Relaxed structures from a DFT study of interstitial C at the basal ⟨a⟩ edge dislocation in Co (P63/mmc)

They can include metastable forms and reference structures, such as a clean host or a free molecule. Learned potentials proposed many of the starting structures, and made any amorphous part.

The defect in the dipole's cell (CCo744, net moment 1232.5 μB), relaxed in RPBE with the first 494 atoms held:
745
Lattice="39.1538 0 0 0.0682 24.4975 2.1788 0 0 8.7151" pbc="T T T"
Co 9.427 5.296 0.511
Co 12.111 5.293 0.528
Co 4.012 5.225 0.642
Co 6.728 5.303 0.561
Co 14.832 5.261 0.603
Co 38.115 0.956 0.746
Co 1.569 1.085 0.725
Co 17.309 1.12 0.718
Co 4.181 1.202 0.7
Co 14.694 1.227 0.691
Co 6.795 1.272 0.68
Co 9.428 1.291 0.673
Co 12.07 1.279 0.676
Co 32.853 4.818 0.712
Co 35.397 4.888 0.71
Co 20.113 5.01 0.694
Co 37.952 4.985 0.704
Co 1.378 5.101 0.686
Co 17.511 5.135 0.667
Co 35.516 0.841 0.763
Co 5.88 9.446 0.857
Co 10.704 9.447 0.927
Co 8.297 9.457 0.914
Co 13.114 9.45 0.887
Co 8.098 3.301 1.234
Co 10.758 3.294 1.22
Co 2.815 3.167 1.345
Co 16.056 3.208 1.316
Co 5.452 3.277 1.287
Co 13.414 3.287 1.257
Co 34.178 2.823 1.438
Co 36.756 2.914 1.421
Co 0.197 3.033 1.391
Co 18.688 3.068 1.37
Co 26.546 6.84 1.409
Co 29.05 6.818 1.407
Co 31.555 6.834 1.409
Co 24.046 6.899 1.417
Co 34.058 6.886 1.416
Co 21.556 6.989 1.432
Co 36.555 6.968 1.428
Co 39.034 7.077 1.449
Co 31.516 10.929 1.363
Co 33.972 10.98 1.388
Co 21.711 11.099 1.433
Co 36.426 11.074 1.426
Co 36.335 15.195 1.408
Co 19.091 7.109 1.463
Co 2.326 7.209 1.496
Co 16.668 7.256 1.538
Co 19.27 11.233 1.478
Co 38.873 11.199 1.466
Co 2.159 11.333 1.507
Co 16.831 11.371 1.524
Co 38.774 15.333 1.453
Co 2.073 15.455 1.482
Co 4.541 15.55 1.504
Co 16.923 15.485 1.489
Co 7.018 15.61 1.521
Co 9.498 15.634 1.53
Co 11.977 15.621 1.527
Co 14.454 15.571 1.511
Co 4.726 7.351 1.606
Co 4.603 11.448 1.552
Co 7.053 11.51 1.598
Co 9.497 11.519 1.625
Co 11.937 11.513 1.614
Co 14.385 11.471 1.573
Co 7.105 7.394 1.748
Co 14.284 7.38 1.679
Co 9.499 7.357 1.81
Co 11.901 7.366 1.789
Co 8.084 5.301 2.708
Co 10.768 5.293 2.689
Co 13.466 5.29 2.739
Co 2.685 5.163 2.847
Co 16.184 5.202 2.819
Co 5.364 5.279 2.782
Co 24.104 8.946 2.848
Co 26.58 8.887 2.831
Co 29.059 8.865 2.824
Co 31.539 8.88 2.83
Co 34.017 8.931 2.846
Co 33.962 13.03 2.791
Co 36.408 13.135 2.837
Co 36.248 17.255 2.838
Co 36.815 0.895 2.934
Co 0.264 1.021 2.915
Co 2.875 1.147 2.892
Co 5.487 1.244 2.867
Co 16.001 1.18 2.883
Co 8.109 1.286 2.854
Co 10.75 1.288 2.852
Co 13.384 1.26 2.861
Co 31.582 4.795 2.891
Co 34.124 4.849 2.89
Co 36.673 4.933 2.886
Co 0.084 5.042 2.875
Co 21.398 4.954 2.88
Co 18.818 5.07 2.862
Co 21.639 9.041 2.872
Co 36.488 9.019 2.867
Co 38.945 9.135 2.894
Co 19.189 9.169 2.905
Co 2.234 9.27 2.934
Co 38.848 13.268 2.879
Co 2.138 13.397 2.919
Co 16.854 13.429 2.932
Co 38.682 17.392 2.898
Co 2 17.507 2.923
Co 4.494 17.596 2.936
Co 14.507 17.618 2.94
Co 6.996 17.656 2.944
Co 9.501 17.681 2.947
Co 12.005 17.668 2.946
Co 1.774 21.559 2.94
Co 4.356 21.657 2.92
Co 6.929 21.723 2.91
Co 12.077 21.736 2.91
Co 14.652 21.68 2.919
Co 9.502 21.751 2.907
Co 16.754 9.315 2.956
Co 4.665 9.403 2.997
Co 14.325 9.43 3.032
Co 4.591 13.5 2.958
Co 14.402 13.522 2.971
Co 7.047 13.562 2.987
Co 9.499 13.581 2.998
Co 11.949 13.57 2.994
Co 38.328 21.434 2.974
Co 9.501 9.449 3.107
Co 7.091 9.462 3.068
Co 11.908 9.45 3.091
Co 6.774 3.299 3.437
Co 9.428 3.297 3.399
Co 12.088 3.293 3.412
Co 1.503 3.099 3.549
Co 17.375 3.14 3.523
Co 4.133 3.23 3.496
Co 14.736 3.26 3.465
Co 35.466 2.864 3.609
Co 38.051 2.971 3.586
Co 27.798 6.824 3.586
Co 30.302 6.821 3.586
Co 22.799 6.94 3.602
Co 25.295 6.865 3.591
Co 32.807 6.855 3.591
Co 35.308 6.923 3.6
Co 20.319 7.046 3.622
Co 37.798 7.02 3.615
Co 1.109 7.141 3.646
Co 32.744 10.949 3.552
Co 35.2 11.022 3.585
Co 37.65 11.134 3.625
Co 20.49 11.164 3.634
Co 35.12 15.127 3.555
Co 37.553 15.265 3.612
Co 0.845 15.397 3.647
Co 3.142 19.59 3.646
Co 15.861 19.616 3.647
Co 5.689 19.667 3.643
Co 8.231 19.712 3.642
Co 10.772 19.718 3.642
Co 13.314 19.685 3.644
Co 36.955 23.383 3.635
Co 0.411 23.512 3.613
Co 3.012 23.633 3.595
Co 5.606 23.722 3.579
Co 13.402 23.739 3.573
Co 15.998 23.662 3.589
Co 8.2 23.768 3.565
Co 10.802 23.773 3.561
Co 17.873 7.18 3.671
Co 3.531 7.281 3.721
Co 0.939 11.266 3.665
Co 18.051 11.304 3.68
Co 3.38 11.396 3.708
Co 15.61 11.429 3.727
Co 3.305 15.506 3.672
Co 15.69 15.533 3.68
Co 5.779 15.585 3.692
Co 8.258 15.627 3.706
Co 10.738 15.632 3.709
Co 13.216 15.601 3.699
Co 37.147 19.369 3.677
Co 0.583 19.487 3.654
Co 15.473 7.331 3.782
Co 5.828 11.487 3.755
Co 8.277 11.519 3.794
Co 10.717 11.517 3.803
Co 13.16 11.499 3.775
Co 5.916 7.396 3.861
Co 13.095 7.382 3.925
Co 8.299 7.373 3.97
Co 10.701 7.354 3.988
Co 6.728 5.302 4.919
Co 9.427 5.296 4.868
Co 12.111 5.294 4.886
Co 14.694 1.227 5.049
Co 6.795 1.272 5.037
Co 9.428 1.291 5.031
Co 12.07 1.279 5.034
Co 1.378 5.101 5.043
Co 17.511 5.135 5.024
Co 4.011 5.226 4.999
Co 14.831 5.261 4.96
Co 25.342 8.911 5.017
Co 27.82 8.871 5.004
Co 30.299 8.868 5.004
Co 32.779 8.901 5.016
Co 22.87 8.989 5.038
Co 35.254 8.971 5.035
Co 35.186 13.076 4.993
Co 37.628 13.2 5.037
Co 35.516 0.841 5.121
Co 38.115 0.956 5.104
Co 1.569 1.085 5.083
Co 17.309 1.12 5.075
Co 4.181 1.202 5.058
Co 32.853 4.818 5.07
Co 35.397 4.888 5.068
Co 20.113 5.01 5.052
Co 37.952 4.985 5.061
Co 20.412 9.102 5.065
Co 37.719 9.074 5.058
Co 1.014 9.201 5.09
Co 17.97 9.241 5.106
Co 3.45 9.34 5.14
Co 0.915 13.334 5.078
Co 18.077 13.368 5.088
Co 3.363 13.453 5.117
Co 15.628 13.481 5.131
Co 37.459 17.326 5.054
Co 0.76 17.452 5.092
Co 3.245 17.555 5.109
Co 5.744 17.63 5.119
Co 13.257 17.647 5.123
Co 15.755 17.58 5.113
Co 8.248 17.673 5.125
Co 10.753 17.679 5.126
Co 0.477 21.499 5.134
Co 3.067 21.612 5.108
Co 15.941 21.639 5.106
Co 5.642 21.695 5.093
Co 8.215 21.742 5.087
Co 10.789 21.749 5.087
Co 13.364 21.713 5.092
Co 5.88 9.446 5.214
Co 15.539 9.382 5.171
Co 13.114 9.45 5.245
Co 5.819 13.536 5.153
Co 8.274 13.576 5.174
Co 10.724 13.579 5.176
Co 13.175 13.552 5.164
Co 37.018 21.367 5.176
Co 10.704 9.447 5.285
Co 8.297 9.457 5.272
Co 5.452 3.278 5.645
Co 8.099 3.301 5.591
Co 10.759 3.294 5.577
Co 13.414 3.287 5.615
Co 0.197 3.033 5.748
Co 18.688 3.068 5.727
Co 2.815 3.167 5.703
Co 16.056 3.208 5.674
Co 31.516 10.929 5.72
Co 33.972 10.98 5.746
Co 6.902 23.75 5.75
Co 9.5 23.775 5.739
Co 12.103 23.761 5.744
Co 34.178 2.823 5.795
Co 36.756 2.914 5.778
Co 26.546 6.84 5.767
Co 29.05 6.818 5.765
Co 31.555 6.834 5.767
Co 24.046 6.899 5.774
Co 34.058 6.886 5.774
Co 21.556 6.989 5.789
Co 36.555 6.968 5.786
Co 19.091 7.109 5.82
Co 39.034 7.077 5.806
Co 21.711 11.099 5.791
Co 36.426 11.074 5.784
Co 19.27 11.233 5.835
Co 38.873 11.199 5.823
Co 36.335 15.195 5.766
Co 38.774 15.333 5.81
Co 2.073 15.455 5.839
Co 16.923 15.485 5.847
Co 38.447 19.429 5.842
Co 1.865 19.542 5.828
Co 4.416 19.633 5.823
Co 6.96 19.694 5.821
Co 9.501 19.72 5.82
Co 12.043 19.706 5.822
Co 14.587 19.655 5.824
Co 38.261 23.447 5.803
Co 1.712 23.575 5.783
Co 4.309 23.683 5.766
Co 14.7 23.706 5.76
Co 2.326 7.209 5.854
Co 16.668 7.256 5.895
Co 2.159 11.333 5.865
Co 4.603 11.448 5.91
Co 16.831 11.371 5.882
Co 14.385 11.471 5.93
Co 4.541 15.55 5.861
Co 7.018 15.61 5.879
Co 9.498 15.634 5.888
Co 11.977 15.621 5.884
Co 14.454 15.571 5.869
Co 4.726 7.352 5.964
Co 14.284 7.38 6.036
Co 7.053 11.51 5.956
Co 9.497 11.519 5.982
Co 11.937 11.513 5.972
Co 7.105 7.393 6.106
Co 11.901 7.366 6.147
Co 9.498 7.357 6.167
Co 10.768 5.293 7.047
Co 5.364 5.28 7.14
Co 8.084 5.301 7.065
Co 13.467 5.29 7.097
Co 33.962 13.03 7.148
Co 2.875 1.147 7.249
Co 5.487 1.244 7.225
Co 16.001 1.18 7.24
Co 8.109 1.286 7.211
Co 10.75 1.288 7.21
Co 13.385 1.26 7.218
Co 31.582 4.795 7.249
Co 34.124 4.849 7.248
Co 36.673 4.933 7.244
Co 0.084 5.042 7.233
Co 21.398 4.954 7.237
Co 18.818 5.07 7.22
Co 2.685 5.163 7.205
Co 16.184 5.202 7.176
Co 24.104 8.946 7.205
Co 26.58 8.887 7.188
Co 29.059 8.865 7.181
Co 31.539 8.88 7.188
Co 34.017 8.931 7.204
Co 21.639 9.041 7.229
Co 36.488 9.019 7.225
Co 36.408 13.135 7.194
Co 38.848 13.268 7.237
Co 36.248 17.255 7.195
Co 36.815 0.895 7.292
Co 0.264 1.021 7.273
Co 38.945 9.135 7.252
Co 19.189 9.169 7.262
Co 2.234 9.27 7.291
Co 16.754 9.314 7.314
Co 2.138 13.397 7.276
Co 16.854 13.429 7.289
Co 4.591 13.5 7.315
Co 14.402 13.522 7.328
Co 7.047 13.562 7.345
Co 38.682 17.392 7.256
Co 2 17.507 7.28
Co 4.494 17.596 7.293
Co 14.507 17.618 7.297
Co 6.996 17.656 7.302
Co 9.501 17.681 7.305
Co 12.005 17.668 7.304
Co 38.328 21.434 7.332
Co 1.774 21.558 7.298
Co 4.356 21.658 7.278
Co 6.929 21.723 7.268
Co 12.077 21.736 7.267
Co 14.652 21.68 7.276
Co 9.502 21.751 7.265
Co 4.665 9.403 7.354
Co 14.325 9.43 7.389
Co 7.091 9.461 7.426
Co 11.908 9.45 7.449
Co 9.499 13.581 7.356
Co 11.949 13.57 7.351
Co 9.501 9.449 7.464
Co 6.773 3.299 7.794
Co 9.428 3.296 7.756
Co 12.088 3.293 7.769
Co 14.736 3.26 7.823
Co 38.051 2.971 7.944
Co 1.503 3.099 7.906
Co 17.375 3.14 7.881
Co 4.133 3.23 7.853
Co 27.798 6.824 7.944
Co 30.302 6.821 7.944
Co 25.295 6.865 7.948
Co 32.807 6.855 7.948
Co 32.744 10.949 7.909
Co 35.2 11.022 7.943
Co 35.12 15.127 7.912
Co 5.605 23.722 7.937
Co 13.402 23.739 7.93
Co 15.998 23.662 7.947
Co 8.2 23.768 7.922
Co 10.802 23.773 7.919
Co 35.466 2.864 7.967
Co 22.799 6.94 7.959
Co 35.308 6.923 7.958
Co 20.319 7.046 7.98
Co 37.798 7.02 7.973
Co 1.109 7.141 8.003
Co 17.873 7.18 8.028
Co 37.65 11.134 7.982
Co 20.49 11.164 7.992
Co 0.939 11.266 8.022
Co 18.051 11.304 8.037
Co 37.553 15.265 7.969
Co 0.845 15.397 8.005
Co 3.305 15.506 8.03
Co 15.69 15.532 8.037
Co 5.779 15.585 8.049
Co 37.147 19.368 8.035
Co 0.583 19.487 8.012
Co 3.142 19.59 8.003
Co 15.861 19.616 8.005
Co 5.689 19.667 8
Co 8.231 19.712 7.999
Co 10.772 19.718 8
Co 13.314 19.685 8.001
Co 36.955 23.383 7.993
Co 0.411 23.512 7.971
Co 3.012 23.633 7.953
Co 3.531 7.281 8.078
Co 15.473 7.33 8.139
Co 3.38 11.396 8.066
Co 15.61 11.429 8.085
Co 5.828 11.487 8.112
Co 13.16 11.5 8.132
Co 8.258 15.627 8.063
Co 10.738 15.632 8.067
Co 13.216 15.601 8.056
Co 5.916 7.397 8.218
Co 8.276 11.519 8.152
Co 10.717 11.517 8.16
Co 8.298 7.372 8.327
Co 10.701 7.354 8.346
Co 13.095 7.382 8.282
Co 35.186 13.076 9.35
Co 25.342 8.911 9.374
Co 27.82 8.871 9.362
Co 30.299 8.868 9.361
Co 32.779 8.901 9.373
Co 22.87 8.989 9.395
Co 35.254 8.971 9.392
Co 20.412 9.102 9.423
Co 37.719 9.074 9.416
Co 1.014 9.201 9.448
Co 37.628 13.2 9.395
Co 0.915 13.334 9.435
Co 18.077 13.368 9.446
Co 37.459 17.326 9.411
Co 0.76 17.452 9.449
Co 5.642 21.695 9.45
Co 8.215 21.742 9.444
Co 10.789 21.749 9.444
Co 13.364 21.713 9.449
Co 17.97 9.241 9.464
Co 3.45 9.34 9.498
Co 15.539 9.382 9.529
Co 3.363 13.453 9.475
Co 5.819 13.536 9.511
Co 15.628 13.481 9.489
Co 8.274 13.576 9.531
Co 10.724 13.579 9.534
Co 13.175 13.551 9.521
Co 3.245 17.555 9.466
Co 5.744 17.63 9.477
Co 13.257 17.647 9.48
Co 15.755 17.58 9.471
Co 8.248 17.673 9.482
Co 10.753 17.679 9.484
Co 37.018 21.367 9.533
Co 0.477 21.499 9.492
Co 3.066 21.612 9.465
Co 15.941 21.639 9.463
Co 1.712 23.575 10.14
Co 4.309 23.683 10.124
Co 6.902 23.75 10.108
Co 14.7 23.706 10.117
Co 9.5 23.776 10.097
Co 12.103 23.761 10.102
Co 38.447 19.429 10.2
Co 1.865 19.542 10.185
Co 4.416 19.632 10.18
Co 6.96 19.694 10.178
Co 9.501 19.72 10.178
Co 12.043 19.706 10.179
Co 14.587 19.655 10.181
Co 38.261 23.447 10.16
Co 19.921 0.99 0.739
Co 25.227 4.829 0.709
Co 27.77 4.786 0.711
Co 30.311 4.783 0.712
Co 22.677 4.906 0.704
Co 27.724 0.736 0.79
Co 30.328 0.731 0.79
Co 25.125 0.781 0.776
Co 32.925 0.764 0.778
Co 22.526 0.869 0.757
Co 24.249 15.088 1.348
Co 33.906 15.072 1.34
Co 29.032 2.75 1.445
Co 23.88 2.84 1.429
Co 26.456 2.775 1.44
Co 31.606 2.767 1.445
Co 21.294 2.941 1.407
Co 26.615 10.932 1.365
Co 29.066 10.914 1.357
Co 24.16 10.993 1.393
Co 21.819 15.228 1.417
Co 19.379 15.365 1.459
C 26.389 20.109 2.329
Co 26.691 17.042 2.6
Co 29.088 17.133 2.551
Co 31.48 17.111 2.586
Co 29.073 12.971 2.73
Co 31.514 12.98 2.748
Co 24.312 17.129 2.736
Co 33.857 17.121 2.714
Co 24.177 13.039 2.795
Co 26.631 12.978 2.752
Co 21.736 13.163 2.842
Co 21.914 17.288 2.849
Co 23.826 0.817 2.945
Co 34.221 0.797 2.949
Co 21.224 0.927 2.927
Co 18.615 1.057 2.908
Co 26.499 4.803 2.889
Co 29.04 4.779 2.891
Co 23.953 4.863 2.886
Co 19.298 13.302 2.887
Co 19.476 17.423 2.902
Co 17.001 17.533 2.926
Co 17.229 21.589 2.934
Co 26.424 0.75 2.963
Co 29.026 0.726 2.971
Co 31.628 0.742 2.963
Co 22.442 21.335 3.008
Co 35.706 21.301 3.02
Co 19.821 21.469 2.962
Co 25.052 21.241 3.091
Co 27.782 21.224 3.126
Co 30.424 21.203 3.118
Co 33.072 21.21 3.074
Co 27.877 15.033 3.441
Co 30.281 15.036 3.437
Co 27.841 10.919 3.538
Co 30.291 10.917 3.537
Co 25.459 15.028 3.489
Co 32.693 15.04 3.484
Co 25.169 2.804 3.614
Co 27.744 2.758 3.622
Co 30.319 2.752 3.624
Co 32.892 2.791 3.621
Co 22.589 2.886 3.598
Co 19.994 3.003 3.569
Co 22.934 11.041 3.592
Co 25.387 10.957 3.556
Co 23.033 15.151 3.566
Co 20.6 15.298 3.619
Co 21.205 23.417 3.624
Co 18.597 23.547 3.605
Co 18.153 15.428 3.654
Co 34.499 19.246 3.73
Co 23.597 19.254 3.725
Co 20.989 19.401 3.669
Co 18.412 19.518 3.653
Co 26.446 23.239 3.683
Co 29.098 23.213 3.678
Co 31.73 23.222 3.674
Co 23.815 23.3 3.653
Co 34.346 23.277 3.659
Co 31.79 19.195 3.807
Co 26.427 19.12 3.904
Co 29.135 19.188 3.865
Co 27.884 17.127 4.741
Co 30.288 17.122 4.736
Co 25.487 17.055 4.838
Co 32.671 17.098 4.821
Co 27.852 12.969 4.917
Co 30.292 12.975 4.914
Co 32.738 12.997 4.947
Co 25.404 13 4.954
Co 22.955 13.094 4.998
Co 20.517 13.232 5.044
Co 23.114 17.205 4.983
Co 35.049 17.182 4.963
Co 27.726 0.732 5.146
Co 30.33 0.728 5.147
Co 25.123 0.779 5.13
Co 32.925 0.763 5.135
Co 22.525 0.868 5.114
Co 19.921 0.99 5.096
Co 25.227 4.829 5.066
Co 27.77 4.786 5.069
Co 30.311 4.783 5.069
Co 22.678 4.906 5.062
Co 20.699 17.358 5.06
Co 18.241 17.481 5.096
Co 18.523 21.532 5.125
Co 34.389 21.244 5.226
Co 23.753 21.265 5.218
Co 21.128 21.402 5.16
Co 26.422 21.21 5.314
Co 29.102 21.206 5.297
Co 31.751 21.199 5.276
Co 26.671 15.027 5.637
Co 29.078 15.041 5.61
Co 31.486 15.032 5.636
Co 26.615 10.932 5.723
Co 29.066 10.914 5.715
Co 24.242 15.076 5.711
Co 33.906 15.072 5.698
Co 29.032 2.75 5.802
Co 23.88 2.841 5.787
Co 26.456 2.774 5.797
Co 31.606 2.767 5.802
Co 21.294 2.942 5.764
Co 24.16 10.993 5.752
Co 21.815 15.222 5.775
Co 19.378 15.366 5.817
Co 19.698 19.461 5.837
Co 17.134 19.57 5.828
Co 33.04 23.241 5.847
Co 25.129 23.253 5.84
Co 35.651 23.325 5.826
Co 22.512 23.354 5.815
Co 19.9 23.482 5.793
Co 17.296 23.609 5.775
Co 25.001 19.207 5.933
Co 22.296 19.333 5.864
Co 35.835 19.305 5.877
Co 27.77 23.212 5.854
Co 30.415 23.213 5.854
Co 27.766 19.203 6.019
Co 30.445 19.197 6.014
Co 33.14 19.204 5.95
Co 26.693 17.11 6.937
Co 29.087 17.142 6.902
Co 31.482 17.109 6.945
Co 26.628 12.98 7.111
Co 29.073 12.974 7.089
Co 31.513 12.98 7.106
Co 24.312 17.138 7.087
Co 33.858 17.12 7.072
Co 26.499 4.801 7.246
Co 29.041 4.779 7.248
Co 23.953 4.863 7.243
Co 24.178 13.042 7.157
Co 21.737 13.162 7.201
Co 19.299 13.301 7.245
Co 21.916 17.286 7.209
Co 29.027 0.724 7.327
Co 31.629 0.743 7.32
Co 23.826 0.815 7.302
Co 26.424 0.75 7.317
Co 34.22 0.798 7.306
Co 21.224 0.928 7.284
Co 18.615 1.057 7.265
Co 19.476 17.423 7.261
Co 17.001 17.533 7.284
Co 19.821 21.469 7.32
Co 17.229 21.589 7.292
Co 25.082 21.222 7.415
Co 33.07 21.208 7.433
Co 22.435 21.333 7.364
Co 35.706 21.301 7.378
Co 27.763 21.205 7.467
Co 30.429 21.2 7.472
Co 25.46 15.048 7.846
Co 27.874 15.033 7.791
Co 30.28 15.042 7.795
Co 32.693 15.04 7.842
Co 19.994 3.003 7.927
Co 27.841 10.918 7.894
Co 30.291 10.917 7.895
Co 22.934 11.042 7.95
Co 25.388 10.957 7.913
Co 23.032 15.154 7.925
Co 25.169 2.802 7.972
Co 27.744 2.756 7.979
Co 30.319 2.753 7.982
Co 32.892 2.791 7.978
Co 22.589 2.887 7.956
Co 20.6 15.296 7.977
Co 18.153 15.428 8.012
Co 20.994 19.4 8.028
Co 18.413 19.517 8.01
Co 26.445 23.237 8.016
Co 29.094 23.211 8.029
Co 31.731 23.22 8.031
Co 23.819 23.3 8.002
Co 34.345 23.277 8.016
Co 21.204 23.417 7.982
Co 18.597 23.548 7.963
Co 26.366 19.185 8.115
Co 34.498 19.246 8.087
Co 23.627 19.273 8.063
Co 29.097 19.204 8.193
Co 31.78 19.193 8.168
Co 27.885 17.111 9.086
Co 30.282 17.137 9.094
Co 25.51 17.095 9.186
Co 32.669 17.098 9.178
Co 25.402 13.002 9.309
Co 27.854 12.97 9.272
Co 30.292 12.976 9.271
Co 32.738 12.997 9.304
Co 23.123 17.217 9.336
Co 35.049 17.182 9.32
Co 22.955 13.098 9.356
Co 20.518 13.232 9.402
Co 20.704 17.358 9.419
Co 18.242 17.481 9.453
Co 26.419 21.249 9.547
Co 21.122 21.403 9.518
Co 18.521 21.533 9.482
Co 29.125 21.217 9.642
Co 31.755 21.198 9.636
Co 34.391 21.246 9.583
Co 23.732 21.283 9.555
Co 26.671 15.02 9.989
Co 29.078 15.043 9.966
Co 31.485 15.036 9.992
Co 17.295 23.61 10.133
Co 22.294 19.337 10.219
Co 35.835 19.306 10.234
Co 19.695 19.461 10.195
Co 17.134 19.569 10.185
Co 27.779 23.22 10.207
Co 30.42 23.214 10.214
Co 33.041 23.243 10.205
Co 25.119 23.261 10.195
Co 35.651 23.326 10.183
Co 22.506 23.357 10.174
Co 19.898 23.484 10.151
Co 24.915 19.188 10.262
Co 33.148 19.205 10.304
Co 27.851 19.154 10.355
Co 30.442 19.2 10.372
